Relaxed structures from a DFT study of the hcp Ru(0001) / 7.3 F atoms per nm² / CsCl-type NiAl(110) junction

They can include metastable forms and reference structures, such as a clean host or a free molecule. Learned potentials proposed many of the starting structures, and made any amorphous part.

The stack (Al38F6Ni38Ru65), relaxed in r2SCAN under constraints:
147
Lattice="7.0849 0 0 2.4468 11.5407 0 0 0 35" pbc="T T F"
Ru 3.029 0.592 6.5
Ru 0.493 1.479 6.5
Ru 5.041 2.367 6.5
Ru 2.504 3.255 6.5
Ru 7.052 4.143 6.5
Ru 4.515 5.03 6.5
Ru 1.979 5.918 6.5
Ru 6.527 6.806 6.5
Ru 3.99 7.694 6.5
Ru 8.538 8.581 6.5
Ru 6.002 9.469 6.5
Ru 3.465 10.357 6.5
Ru 8.013 11.245 6.5
Ru 0.003 0 8.635
Ru 4.551 0.888 8.635
Ru 2.014 1.776 8.635
Ru 6.562 2.663 8.635
Ru 4.026 3.551 8.635
Ru 1.489 4.439 8.635
Ru 6.037 5.327 8.635
Ru 3.5 6.214 8.635
Ru 8.048 7.102 8.635
Ru 5.512 7.99 8.635
Ru 2.975 8.878 8.635
Ru 7.523 9.765 8.635
Ru 4.986 10.653 8.635
Ru 3.028 0.59 10.775
Ru 0.49 1.479 10.77
Ru 5.042 2.365 10.77
Ru 2.506 3.256 10.764
Ru 7.057 4.143 10.756
Ru 4.517 5.028 10.768
Ru 1.984 5.922 10.77
Ru 6.522 6.814 10.768
Ru 3.987 7.701 10.772
Ru 8.534 8.585 10.784
Ru 5.997 9.477 10.778
Ru 3.458 10.363 10.783
Ru 8.009 11.249 10.787
Ru 7.073 0.005 12.917
Ru 4.545 0.883 12.921
Ru 2.017 1.791 12.896
Ru 6.565 2.673 12.922
Ru 4.023 3.548 12.9
Ru 1.505 4.426 12.876
Ru 6.045 5.321 12.885
Ru 3.52 6.224 12.911
Ru 8.042 7.087 12.913
Ru 5.504 8.01 12.918
Ru 2.97 8.882 12.923
Ru 7.505 9.773 12.938
Ru 4.966 10.656 12.959
Ru 3.014 0.618 15.021
Ru 0.509 1.539 14.976
Ru 5.03 2.351 15.011
Ru 2.509 3.254 15.039
Ru 7.092 4.169 14.982
Ru 4.571 5.005 15.002
Ru 2.056 5.872 14.996
Ru 6.434 6.798 14.979
Ru 3.997 7.722 14.977
Ru 8.51 8.553 15.022
Ru 5.975 9.464 15.002
Ru 7.96 11.261 15.042
Ru 3.397 10.36 15.062
Al 7.979 6.874 16.874
Ni 6.853 0.473 17.056
Ni 1.519 4.43 17.121
Ni 6.121 5.197 17.146
Al 8.734 9.753 17.116
Ni 4.324 1.012 17.151
Ni 1.873 1.989 17.193
Al 6.471 2.836 17.154
Ni 4.036 3.454 17.151
Al 3.661 5.749 17.213
Al 4.603 11.168 17.193
F 4.943 9.599 17.988
F 3.743 7.257 18.144
F 7.413 9.762 18.353
F 8.192 7.233 18.617
F 2.623 9.307 18.575
Al 2.709 3.374 19.146
Al 0.384 1.294 19.209
Ni 5.094 2.214 19.212
Ni 7.334 3.804 19.246
Al 6.817 6.172 19.206
Al 4.148 8.613 19.222
Al 7.391 11.348 19.204
Ni 2.794 0.894 19.264
Ni 4.931 4.64 19.271
F 5.944 7.864 19.298
Ni 6.204 0.515 21.208
Ni 1.504 2.264 21.184
Al 6.188 3.047 21.224
Al 1.494 4.731 21.225
Al 3.885 6.301 21.211
Al 3.98 11.237 21.162
Al 3.866 1.428 21.292
Ni 3.834 3.86 21.322
Al 6.234 8.028 21.307
Al 8.66 9.621 21.308
Ni 6.314 10.522 21.343
Ni 6.27 5.511 21.366
Ni 8.58 7.172 21.465
Ni 3.874 8.759 21.476
Al 0.319 1.387 23.241
Ni 2.664 0.566 23.293
Ni 5.049 2.213 23.293
Al 2.664 3.03 23.287
Ni 7.396 3.844 23.268
Al 5.042 4.676 23.309
Ni 2.692 5.496 23.293
Al 7.413 6.321 23.338
Ni 5.055 7.152 23.306
Ni 7.44 8.824 23.321
Al 5.108 9.656 23.323
Ni 2.773 10.466 23.287
Al 7.486 11.298 23.305
Al 2.7 7.967 23.369
Ni 6.207 0.562 25.314
Al 3.851 1.387 25.314
Ni 1.496 2.211 25.314
Al 6.225 3.035 25.314
Ni 3.869 3.86 25.314
Al 1.514 4.684 25.314
Ni 6.243 5.508 25.314
Al 3.888 6.333 25.314
Ni 1.532 7.157 25.314
Al 6.261 7.981 25.314
Ni 3.906 8.806 25.314
Al 8.635 9.63 25.314
Ni 6.28 10.454 25.314
Al 3.924 11.279 25.314
Ni 2.664 0.562 27.331
Al 0.309 1.387 27.331
Ni 5.038 2.211 27.331
Al 2.682 3.035 27.331
Ni 7.412 3.86 27.331
Al 5.056 4.684 27.331
Ni 2.701 5.508 27.331
Al 7.43 6.333 27.331
Ni 5.075 7.157 27.331
Al 2.719 7.981 27.331
Ni 7.448 8.806 27.331
Al 5.093 9.63 27.331
Ni 2.737 10.454 27.331
Al 7.467 11.279 27.331

The stack (Al38F6Ni38Ru65), relaxed in r2SCAN under constraints:
147
Lattice="7.0849 0 0 2.4468 11.5407 0 0 0 35" pbc="T T F"
Ru 3.029 0.592 6.5
Ru 0.493 1.479 6.5
Ru 5.041 2.367 6.5
Ru 2.504 3.255 6.5
Ru 7.052 4.143 6.5
Ru 4.515 5.03 6.5
Ru 1.979 5.918 6.5
Ru 6.527 6.806 6.5
Ru 3.99 7.694 6.5
Ru 8.538 8.581 6.5
Ru 6.002 9.469 6.5
Ru 3.465 10.357 6.5
Ru 8.013 11.245 6.5
Ru 0.003 0 8.635
Ru 4.551 0.888 8.635
Ru 2.014 1.776 8.635
Ru 6.562 2.663 8.635
Ru 4.026 3.551 8.635
Ru 1.489 4.439 8.635
Ru 6.037 5.327 8.635
Ru 3.5 6.214 8.635
Ru 8.048 7.102 8.635
Ru 5.512 7.99 8.635
Ru 2.975 8.878 8.635
Ru 7.523 9.765 8.635
Ru 4.986 10.653 8.635
Ru 3.029 0.593 10.777
Ru 0.489 1.485 10.77
Ru 5.043 2.368 10.773
Ru 2.507 3.257 10.772
Ru 7.057 4.14 10.771
Ru 4.511 5.029 10.774
Ru 1.98 5.919 10.774
Ru 6.522 6.808 10.772
Ru 3.986 7.69 10.772
Ru 8.53 8.581 10.769
Ru 5.994 9.473 10.781
Ru 3.457 10.358 10.773
Ru 8.002 11.252 10.782
Ru 7.073 0.013 12.9
Ru 4.548 0.882 12.931
Ru 2.015 1.79 12.903
Ru 6.573 2.662 12.935
Ru 4.021 3.543 12.912
Ru 1.501 4.428 12.905
Ru 6.039 5.317 12.883
Ru 3.497 6.213 12.947
Ru 8.04 7.106 12.916
Ru 5.504 7.995 12.934
Ru 2.963 8.867 12.891
Ru 7.516 9.759 12.914
Ru 4.972 10.65 12.922
Ru 3.017 0.595 15.02
Ru 0.515 1.487 15.013
Ru 5.049 2.38 15.026
Ru 7.101 4.161 15.009
Ru 4.554 5.02 15.004
Ru 1.953 5.926 15.018
Ru 6.509 6.793 15.01
Ru 3.974 7.738 14.981
Ru 8.521 8.575 14.974
Ru 5.986 9.467 15.011
Ru 3.355 10.331 14.986
Ru 8.009 11.226 15.014
Ru 2.525 3.244 15.053
Ni 6.07 5.161 17.04
Al 4.471 10.964 17.046
Ni 6.834 0.36 17.147
Al 4.42 0.963 17.133
Ni 1.553 4.327 17.138
Al 3.442 5.855 17.098
Al 6.903 7.985 17.148
Ni 2.033 1.82 17.248
Al 6.634 2.798 17.222
Ni 4.097 3.519 17.178
F 3.348 7.516 17.785
F 7.23 9.514 18.033
F 8.009 7.218 18.331
F 4.582 9.673 18.254
F 5.665 7.572 18.417
Al 7.87 5.605 19.099
Al 8.085 10.683 19.11
Al 0.881 0.83 19.238
Ni 5.636 1.579 19.176
Al 3.31 2.55 19.231
Ni 5.587 4.178 19.193
Al 4.156 8.225 19.182
Ni 3.285 0.242 19.299
Ni 0.92 3.22 19.258
Ni 3.131 4.836 19.254
F 2.284 9.219 19.258
Al 4.479 5.827 21.038
Al 6.728 2.579 21.177
Ni 6.833 5.069 21.215
Al 2.127 9.094 21.183
Al 4.511 10.726 21.216
Ni 6.739 0.06 21.273
Al 4.42 0.898 21.263
Ni 2.02 1.689 21.251
Ni 4.402 3.362 21.263
Al 2.048 4.152 21.264
Ni 2.091 6.589 21.256
Al 6.812 7.513 21.257
Ni 6.876 10.001 21.277
Ni 4.46 8.258 21.425
Ni 5.606 1.727 23.242
Ni 0.859 3.346 23.244
Al 5.613 4.197 23.23
Ni 3.269 4.996 23.244
Al 7.979 5.824 23.25
Ni 5.599 6.653 23.237
Ni 8.026 8.307 23.239
Ni 3.291 9.931 23.233
Ni 3.212 0.063 23.257
Al 0.858 0.876 23.251
Al 3.23 2.531 23.254
Al 3.246 7.438 23.278
Al 5.675 9.143 23.283
Al 8.021 10.782 23.265
Ni 6.758 0.057 25.263
Al 4.403 0.881 25.263
Ni 2.047 1.705 25.263
Al 6.777 2.53 25.263
Ni 4.421 3.354 25.263
Al 2.066 4.178 25.263
Ni 6.795 5.003 25.263
Al 4.439 5.827 25.263
Ni 2.084 6.652 25.263
Al 6.813 7.476 25.263
Ni 4.458 8.3 25.263
Al 2.102 9.125 25.263
Ni 6.831 9.949 25.263
Al 4.476 10.773 25.263
Ni 3.216 0.057 27.28
Al 0.86 0.881 27.28
Ni 5.59 1.705 27.28
Al 3.234 2.53 27.28
Ni 0.879 3.354 27.28
Al 5.608 4.178 27.28
Ni 3.252 5.003 27.28
Al 7.982 5.827 27.28
Ni 5.626 6.652 27.28
Al 3.271 7.476 27.28
Ni 8 8.3 27.28
Al 5.645 9.125 27.28
Ni 3.289 9.949 27.28
Al 8.018 10.773 27.28

The stack (Al38F6Ni38Ru65), relaxed in r2SCAN under constraints:
147
Lattice="7.0849 0 0 2.4468 11.5407 0 0 0 35" pbc="T T F"
Ru 3.029 0.592 6.5
Ru 0.493 1.479 6.5
Ru 5.041 2.367 6.5
Ru 2.504 3.255 6.5
Ru 7.052 4.143 6.5
Ru 4.515 5.03 6.5
Ru 1.979 5.918 6.5
Ru 6.527 6.806 6.5
Ru 3.99 7.694 6.5
Ru 8.538 8.581 6.5
Ru 6.002 9.469 6.5
Ru 3.465 10.357 6.5
Ru 8.013 11.245 6.5
Ru 0.003 0 8.635
Ru 4.551 0.888 8.635
Ru 2.014 1.776 8.635
Ru 6.562 2.663 8.635
Ru 4.026 3.551 8.635
Ru 1.489 4.439 8.635
Ru 6.037 5.327 8.635
Ru 3.5 6.214 8.635
Ru 8.048 7.102 8.635
Ru 5.512 7.99 8.635
Ru 2.975 8.878 8.635
Ru 7.523 9.765 8.635
Ru 4.986 10.653 8.635
Ru 3.026 0.593 10.773
Ru 0.489 1.485 10.771
Ru 5.038 2.369 10.772
Ru 2.503 3.259 10.773
Ru 7.059 4.146 10.774
Ru 4.516 5.032 10.775
Ru 1.983 5.92 10.776
Ru 6.526 6.808 10.769
Ru 3.991 7.688 10.769
Ru 8.535 8.577 10.773
Ru 5.992 9.471 10.782
Ru 3.454 10.363 10.766
Ru 7.999 11.255 10.783
Ru 7.069 0.006 12.892
Ru 4.528 0.885 12.933
Ru 2.013 1.792 12.905
Ru 6.566 2.666 12.922
Ru 4.017 3.549 12.908
Ru 1.506 4.44 12.91
Ru 6.044 5.336 12.902
Ru 3.505 6.22 12.949
Ru 8.046 7.094 12.931
Ru 5.514 7.975 12.929
Ru 2.981 8.881 12.886
Ru 7.521 9.76 12.916
Ru 4.953 10.661 12.916
Ru 2.975 0.569 15.031
Ru 0.499 1.497 14.988
Ru 5.032 2.383 15.004
Ru 7.103 4.17 14.988
Ru 4.572 5.023 15.013
Ru 1.992 5.932 15.041
Ru 6.54 6.811 15.046
Ru 3.972 7.728 14.973
Ru 8.527 8.592 14.96
Ru 5.981 9.474 14.95
Ru 3.381 10.359 15.022
Ru 7.972 11.229 15.009
Ru 2.513 3.244 15.07
Ni 6.746 0.395 17.067
Al 4.28 1.046 17.128
Al 6.593 2.78 17.138
Ni 6.167 5.086 17.091
Ni 1.883 1.759 17.206
Ni 4.084 3.509 17.169
Ni 1.576 4.439 17.158
Al 3.692 5.862 17.183
Al 7.339 8.526 17.205
Al 4.427 10.751 17.321
F 5.75 9.467 17.439
F 4.251 7.406 17.916
F 1.881 7.818 17.855
F 7.971 9.836 18.287
F 3.49 9.652 18.459
F 6.724 7.519 18.56
Ni 5.302 2.001 19.145
Al 7.446 5.929 19.095
Al 0.556 1.123 19.207
Al 2.894 2.907 19.153
Ni 7.564 3.571 19.232
Ni 5.171 4.513 19.216
Al 3.114 8.025 19.162
Ni 2.955 0.555 19.267
Ni 2.706 5.216 19.306
Al 7.593 11.168 19.357
Al 4.143 6.11 21.052
Ni 1.77 6.991 21.099
Al 4.127 11.031 21.147
Ni 6.415 0.373 21.233
Ni 1.661 2.02 21.21
Al 6.352 2.9 21.187
Ni 6.463 5.381 21.246
Al 6.417 7.845 21.213
Al 4.035 1.239 21.274
Ni 3.986 3.666 21.258
Al 1.653 4.486 21.271
Al 8.791 9.452 21.298
Ni 6.436 10.303 21.284
Ni 4.022 8.558 21.361
Al 0.485 1.21 23.237
Ni 5.224 2.041 23.241
Ni 7.564 3.682 23.239
Al 5.225 4.509 23.229
Ni 2.891 5.344 23.224
Al 7.613 6.168 23.226
Ni 5.218 6.964 23.227
Ni 2.824 0.374 23.25
Al 2.844 2.855 23.253
Al 2.857 7.777 23.264
Ni 7.602 8.629 23.261
Al 5.265 9.45 23.259
Ni 2.931 10.272 23.252
Al 7.638 11.109 23.259
Ni 6.375 0.382 25.258
Al 4.02 1.206 25.258
Ni 1.664 2.03 25.258
Al 6.393 2.855 25.258
Ni 4.038 3.679 25.258
Al 1.682 4.503 25.258
Ni 6.412 5.328 25.258
Al 4.056 6.152 25.258
Ni 1.701 6.976 25.258
Al 6.43 7.801 25.258
Ni 4.074 8.625 25.258
Al 8.804 9.45 25.258
Ni 6.448 10.274 25.258
Al 4.093 11.098 25.258
Ni 2.833 0.382 27.275
Al 0.477 1.206 27.275
Ni 5.207 2.03 27.275
Al 2.851 2.855 27.275
Ni 7.58 3.679 27.275
Al 5.225 4.503 27.275
Ni 2.869 5.328 27.275
Al 7.599 6.152 27.275
Ni 5.243 6.976 27.275
Al 2.887 7.801 27.275
Ni 7.617 8.625 27.275
Al 5.261 9.45 27.275
Ni 2.906 10.274 27.275
Al 7.635 11.098 27.275

The stack (Al39F6Ni39Ru65), relaxed in r2SCAN under constraints:
149
Lattice="7.0849 0 0 2.4468 11.5407 0 0 0 35" pbc="T T F"
Ru 3.029 0.592 6.5
Ru 0.493 1.479 6.5
Ru 5.041 2.367 6.5
Ru 2.504 3.255 6.5
Ru 7.052 4.143 6.5
Ru 4.515 5.03 6.5
Ru 1.979 5.918 6.5
Ru 6.527 6.806 6.5
Ru 3.99 7.694 6.5
Ru 8.538 8.581 6.5
Ru 6.002 9.469 6.5
Ru 3.465 10.357 6.5
Ru 8.013 11.245 6.5
Ru 0.003 0 8.635
Ru 4.551 0.888 8.635
Ru 2.014 1.776 8.635
Ru 6.562 2.663 8.635
Ru 4.026 3.551 8.635
Ru 1.489 4.439 8.635
Ru 6.037 5.327 8.635
Ru 3.5 6.214 8.635
Ru 8.048 7.102 8.635
Ru 5.512 7.99 8.635
Ru 2.975 8.878 8.635
Ru 7.523 9.765 8.635
Ru 4.986 10.653 8.635
Ru 3.037 0.591 10.768
Ru 0.484 1.486 10.773
Ru 5.042 2.376 10.777
Ru 2.499 3.26 10.778
Ru 7.045 4.149 10.781
Ru 4.507 5.033 10.786
Ru 1.974 5.921 10.785
Ru 6.528 6.8 10.772
Ru 3.988 7.694 10.773
Ru 8.538 8.578 10.767
Ru 6.001 9.472 10.768
Ru 3.466 10.356 10.763
Ru 8.014 11.246 10.775
Ru 0.015 0.007 12.901
Ru 4.57 0.889 12.919
Ru 2.005 1.761 12.878
Ru 6.567 2.661 12.944
Ru 4.012 3.554 12.938
Ru 1.481 4.448 12.942
Ru 6.018 5.331 12.945
Ru 3.481 6.219 12.917
Ru 8.044 7.097 12.925
Ru 5.508 7.992 12.889
Ru 2.969 8.876 12.909
Ru 7.528 9.768 12.893
Ru 4.991 10.642 12.901
Ru 3.051 0.593 14.964
Ru 5.036 2.401 14.988
Ru 2.471 3.195 15.009
Ru 7.038 4.156 14.986
Ru 6.516 6.827 15.017
Ru 4.004 7.732 14.979
Ru 8.516 8.586 15.022
Ru 6.025 9.461 15.001
Ru 3.469 10.357 14.986
Ru 8.06 11.221 15.004
Ru 0.498 1.476 15.092
Ru 4.458 5.034 15.061
Ru 1.942 5.929 15.067
Al 4.706 0.697 17.074
Al 2.888 4.257 17.129
Ni 3.38 6.568 17.061
Ni 7.879 7.286 17.144
Al 4.996 10.616 17.105
Ni 2.323 1.549 17.185
Al 5.739 5.757 17.192
Ni 5.41 8.147 17.159
Al 2.827 8.911 17.202
Ni 7.513 9.823 17.205
Ni 2.646 11.435 17.197
Al 7.172 2.535 17.379
F 6.585 4.224 17.63
F 5.445 2.15 17.948
F 4.005 3.905 18.512
F 1.716 4.445 18.541
Al 1.78 6.148 19.092
Al 1.338 0.833 19.236
Ni 6.463 6.949 19.196
Ni 3.991 7.413 19.2
Al 6.207 9.177 19.214
Ni 3.835 9.94 19.219
Al 8.549 10.855 19.225
Ni 6.07 11.526 19.169
Al 3.744 2.319 19.257
Ni 8.606 8.475 19.265
F 7.318 2.597 19.375
F 5.732 4.584 20.078
Al 5.022 5.882 21.071
Al 5 0.825 21.233
Al 7.348 2.52 21.246
Al 2.752 9.065 21.23
Ni 0.298 0.025 21.298
Ni 2.632 1.673 21.284
Ni 2.723 6.603 21.268
Al 7.472 7.504 21.276
Ni 5.108 8.287 21.26
Ni 7.449 9.948 21.255
Al 5.069 10.74 21.268
Ni 4.837 3.176 21.418
Al 2.636 4.155 21.351
Ni 7.563 5.104 21.43
Ni 3.921 4.999 23.241
Ni 6.229 6.616 23.246
Ni 3.822 0.025 23.271
Al 1.457 0.849 23.297
Ni 6.173 1.684 23.258
Al 3.794 2.484 23.346
Ni 1.431 3.33 23.291
Al 6.207 4.163 23.262
Al 1.548 5.829 23.332
Al 3.899 7.46 23.275
Ni 8.639 8.272 23.293
Al 6.263 9.097 23.277
Ni 3.888 9.922 23.269
Al 8.623 10.741 23.284
Ni 0.28 0.033 25.295
Al 5.009 0.857 25.295
Ni 2.653 1.681 25.295
Al 7.383 2.506 25.295
Ni 5.027 3.33 25.295
Al 2.672 4.154 25.295
Ni 7.401 4.979 25.295
Al 5.045 5.803 25.295
Ni 2.69 6.627 25.295
Al 7.419 7.452 25.295
Ni 5.064 8.276 25.295
Al 2.708 9.1 25.295
Ni 7.438 9.925 25.295
Al 5.082 10.749 25.295
Ni 3.822 0.033 27.313
Al 1.467 0.857 27.313
Ni 6.196 1.681 27.313
Al 3.84 2.506 27.313
Ni 1.485 3.33 27.313
Al 6.214 4.154 27.313
Ni 3.859 4.979 27.313
Al 1.503 5.803 27.313
Ni 6.232 6.627 27.313
Al 3.877 7.452 27.313
Ni 8.606 8.276 27.313
Al 6.251 9.1 27.313
Ni 3.895 9.925 27.313
Al 8.624 10.749 27.313

The stack (Al38F6Ni38Ru65), relaxed in r2SCAN under constraints:
147
Lattice="7.0849 0 0 2.4468 11.5407 0 0 0 35" pbc="T T F"
Ru 3.029 0.592 6.5
Ru 0.493 1.479 6.5
Ru 5.041 2.367 6.5
Ru 2.504 3.255 6.5
Ru 7.052 4.143 6.5
Ru 4.515 5.03 6.5
Ru 1.979 5.918 6.5
Ru 6.527 6.806 6.5
Ru 3.99 7.694 6.5
Ru 8.538 8.581 6.5
Ru 6.002 9.469 6.5
Ru 3.465 10.357 6.5
Ru 8.013 11.245 6.5
Ru 0.003 0 8.635
Ru 4.551 0.888 8.635
Ru 2.014 1.776 8.635
Ru 6.562 2.663 8.635
Ru 4.026 3.551 8.635
Ru 1.489 4.439 8.635
Ru 6.037 5.327 8.635
Ru 3.5 6.214 8.635
Ru 8.048 7.102 8.635
Ru 5.512 7.99 8.635
Ru 2.975 8.878 8.635
Ru 7.523 9.765 8.635
Ru 4.986 10.653 8.635
Ru 3.022 0.592 10.774
Ru 0.482 1.486 10.782
Ru 5.039 2.366 10.778
Ru 2.501 3.259 10.77
Ru 7.054 4.141 10.772
Ru 4.518 5.032 10.77
Ru 1.982 5.917 10.771
Ru 6.527 6.802 10.774
Ru 3.99 7.697 10.768
Ru 8.535 8.584 10.764
Ru 6.001 9.47 10.769
Ru 3.46 10.356 10.771
Ru 8.006 11.248 10.779
Ru 4.537 0.879 12.932
Ru 2.002 1.784 12.9
Ru 6.553 2.655 12.937
Ru 4.028 3.565 12.896
Ru 1.497 4.432 12.925
Ru 6.032 5.311 12.901
Ru 3.519 6.209 12.896
Ru 8.062 7.111 12.9
Ru 5.51 7.994 12.938
Ru 2.968 8.876 12.924
Ru 7.522 9.759 12.933
Ru 4.975 10.644 12.91
Ru 9.528 11.532 12.923
Ru 2.928 0.578 14.997
Ru 0.484 1.454 15.015
Ru 5.013 2.357 15.037
Ru 2.526 3.269 15.002
Ru 7.06 4.148 15.026
Ru 2.035 5.922 14.986
Ru 6.575 6.783 14.973
Ru 3.975 7.702 15.016
Ru 8.539 8.59 15.01
Ru 5.995 9.502 14.978
Ru 3.439 10.344 14.975
Ru 8.02 11.22 14.982
Ru 4.535 5.027 15.054
Ni 8.06 6.821 17.003
Al 3.978 1.261 17.127
Ni 1.721 2.169 17.132
Al 6.386 2.725 17.142
Ni 3.517 6.175 17.126
Al 5.558 7.564 17.082
Ni 3.997 3.66 17.23
Al 1.544 4.549 17.223
Ni 6.06 5.251 17.177
F 5.72 9.202 17.771
F 6.778 11.24 17.908
F 9.195 11.293 18.125
F 3.349 9.007 18.353
F 8.111 9.112 18.678
Al 2.27 7.652 18.888
F 4.393 11.147 18.872
Al 0.633 0.963 19.068
Al 2.83 2.746 19.228
Ni 7.547 3.415 19.181
Al 5.199 4.405 19.237
Ni 7.413 5.995 19.194
Al 7.844 10.787 19.23
Ni 5.201 2.072 19.3
Ni 2.79 5.215 19.275
Ni 4.961 6.698 19.269
Al 4.828 9.438 19.285
Al 6.428 7.619 21.024
Ni 6.294 0.243 21.174
Al 3.931 1.047 21.167
Ni 1.569 1.893 21.247
Al 1.557 4.411 21.182
Ni 1.704 6.891 21.18
Al 6.335 2.721 21.268
Ni 3.946 3.554 21.269
Ni 6.3 5.171 21.285
Al 3.968 6.015 21.296
Ni 4.074 8.491 21.302
Ni 6.365 10.098 21.269
Al 8.791 9.307 21.377
Al 3.993 10.982 21.393
Ni 5.12 1.868 23.238
Al 7.538 6.02 23.235
Ni 5.204 6.859 23.247
Ni 7.505 8.466 23.233
Ni 2.8 0.257 23.269
Al 0.392 1.076 23.28
Al 2.771 2.717 23.258
Ni 7.516 3.546 23.251
Al 5.15 4.362 23.28
Ni 2.781 5.174 23.259
Al 2.819 7.644 23.277
Al 5.203 9.307 23.296
Ni 2.847 10.128 23.346
Al 7.575 10.958 23.268
Ni 6.305 0.241 25.282
Al 3.95 1.066 25.282
Ni 1.594 1.89 25.282
Al 6.323 2.714 25.282
Ni 3.968 3.539 25.282
Al 1.612 4.363 25.282
Ni 6.342 5.187 25.282
Al 3.986 6.012 25.282
Ni 1.631 6.836 25.282
Al 6.36 7.66 25.282
Ni 4.004 8.485 25.282
Al 8.734 9.309 25.282
Ni 6.378 10.133 25.282
Al 4.023 10.958 25.282
Ni 2.763 0.241 27.299
Al 0.407 1.066 27.299
Ni 5.137 1.89 27.299
Al 2.781 2.714 27.299
Ni 7.51 3.539 27.299
Al 5.155 4.363 27.299
Ni 2.799 5.187 27.299
Al 7.529 6.012 27.299
Ni 5.173 6.836 27.299
Al 2.817 7.66 27.299
Ni 7.547 8.485 27.299
Al 5.191 9.309 27.299
Ni 2.836 10.133 27.299
Al 7.565 10.958 27.299

The stack (Al39F6Ni39Ru66), relaxed in r2SCAN under constraints:
150
Lattice="7.0849 0 0 2.4468 11.5407 0 0 0 35" pbc="T T F"
Ru 3.029 0.592 6.5
Ru 0.493 1.479 6.5
Ru 5.041 2.367 6.5
Ru 2.504 3.255 6.5
Ru 7.052 4.143 6.5
Ru 4.515 5.03 6.5
Ru 1.979 5.918 6.5
Ru 6.527 6.806 6.5
Ru 3.99 7.694 6.5
Ru 8.538 8.581 6.5
Ru 6.002 9.469 6.5
Ru 3.465 10.357 6.5
Ru 8.013 11.245 6.5
Ru 0.003 0 8.635
Ru 4.551 0.888 8.635
Ru 2.014 1.776 8.635
Ru 6.562 2.663 8.635
Ru 4.026 3.551 8.635
Ru 1.489 4.439 8.635
Ru 6.037 5.327 8.635
Ru 3.5 6.214 8.635
Ru 8.048 7.102 8.635
Ru 5.512 7.99 8.635
Ru 2.975 8.878 8.635
Ru 7.523 9.765 8.635
Ru 4.986 10.653 8.635
Ru 3.023 0.581 10.778
Ru 0.487 1.479 10.769
Ru 5.034 2.363 10.764
Ru 2.504 3.257 10.769
Ru 7.052 4.142 10.762
Ru 4.515 5.028 10.769
Ru 1.979 5.911 10.761
Ru 6.522 6.806 10.78
Ru 3.996 7.693 10.775
Ru 8.527 8.581 10.774
Ru 5.998 9.475 10.784
Ru 3.46 10.354 10.779
Ru 8.003 11.242 10.788
Ru 7.072 0.005 12.909
Ru 4.531 0.891 12.927
Ru 2.005 1.785 12.893
Ru 6.557 2.675 12.898
Ru 4.017 3.558 12.903
Ru 1.483 4.428 12.92
Ru 6.038 5.321 12.91
Ru 3.506 6.185 12.907
Ru 8.049 7.083 12.888
Ru 5.531 7.988 12.937
Ru 2.964 8.859 12.895
Ru 7.508 9.752 12.951
Ru 4.967 10.64 12.956
Ru 0.488 1.543 14.94
Ru 4.011 7.655 14.944
Ru 2.99 0.605 15.027
Ru 5.051 2.419 14.996
Ru 2.497 3.27 15.016
Ru 4.538 5.039 15.032
Ru 1.981 5.904 14.997
Ru 6.563 6.757 15.03
Ru 8.544 8.496 15.035
Ru 3.363 10.317 15.015
Ru 7.953 11.273 15.022
Ru 7.032 4.144 15.055
Ru 5.975 9.473 15.069
Ni 6.867 0.526 16.957
Al 4.403 11.094 17.031
Al 4.432 1.184 17.07
Ni 1.82 1.964 17.095
Ni 3.426 8.479 17.063
Al 8.343 9.828 17.058
Al 3.553 6.129 17.208
Ni 8.247 6.912 17.216
Al 5.801 7.837 17.161
Ni 6.371 2.851 17.27
Ru 3.888 3.623 17.263
Al 1.331 4.384 17.297
Ni 6.062 5.37 17.286
F 6.931 9.496 18.213
F 4.149 0.365 18.633
F 2.315 9.514 18.564
F 4.749 10.377 18.602
Al 0.436 1.721 19.104
Ni 2.347 5.502 19.323
Al 7.085 6.498 19.333
Ni 4.675 7.114 19.259
Ni 2.497 3.025 19.355
Ni 7.14 4.05 19.446
Al 4.746 4.737 19.368
Al 2.403 7.895 19.394
Ni 5.003 2.427 19.453
Al 6.22 10.469 19.601
F 0.652 0.067 19.778
F 8.005 10.612 20.03
Al 3.43 1.543 21.329
Al 5.835 8.181 21.347
Ni 3.49 4.002 21.422
Al 1.177 4.862 21.41
Ni 5.909 5.716 21.38
Al 3.545 6.45 21.397
Ni 8.273 7.338 21.424
Ni 1.129 2.457 21.487
Al 5.891 3.252 21.47
Al 3.572 11.44 21.502
Ni 5.788 0.881 21.625
Ni 3.461 8.872 21.587
Al 8.216 9.731 21.578
Ni 5.768 10.595 21.786
Al 4.67 4.86 23.447
Al 7.032 6.521 23.45
Ni 2.317 10.666 23.439
Ni 2.271 0.756 23.501
Al 7.015 1.61 23.494
Ni 4.612 2.417 23.49
Al 2.298 3.227 23.475
Ni 7.041 4.075 23.484
Ni 2.306 5.698 23.456
Ni 4.676 7.302 23.467
Al 2.296 8.135 23.52
Ni 6.986 8.984 23.528
Al 7.079 11.491 23.528
Al 4.615 9.754 23.576
Ni 5.799 0.741 25.503
Al 3.443 1.566 25.503
Ni 1.088 2.39 25.503
Al 5.817 3.214 25.503
Ni 3.461 4.039 25.503
Al 1.106 4.863 25.503
Ni 5.835 5.687 25.503
Al 3.48 6.512 25.503
Ni 8.209 7.336 25.503
Al 5.854 8.16 25.503
Ni 3.498 8.985 25.503
Al 8.227 9.809 25.503
Ni 5.872 10.633 25.503
Al 3.516 11.458 25.503
Ni 2.256 0.741 27.52
Al 6.986 1.566 27.52
Ni 4.63 2.39 27.52
Al 2.275 3.214 27.52
Ni 7.004 4.039 27.52
Al 4.648 4.863 27.52
Ni 2.293 5.687 27.52
Al 7.022 6.512 27.52
Ni 4.667 7.336 27.52
Al 2.311 8.16 27.52
Ni 7.04 8.985 27.52
Al 4.685 9.809 27.52
Ni 2.329 10.633 27.52
Al 7.059 11.458 27.52
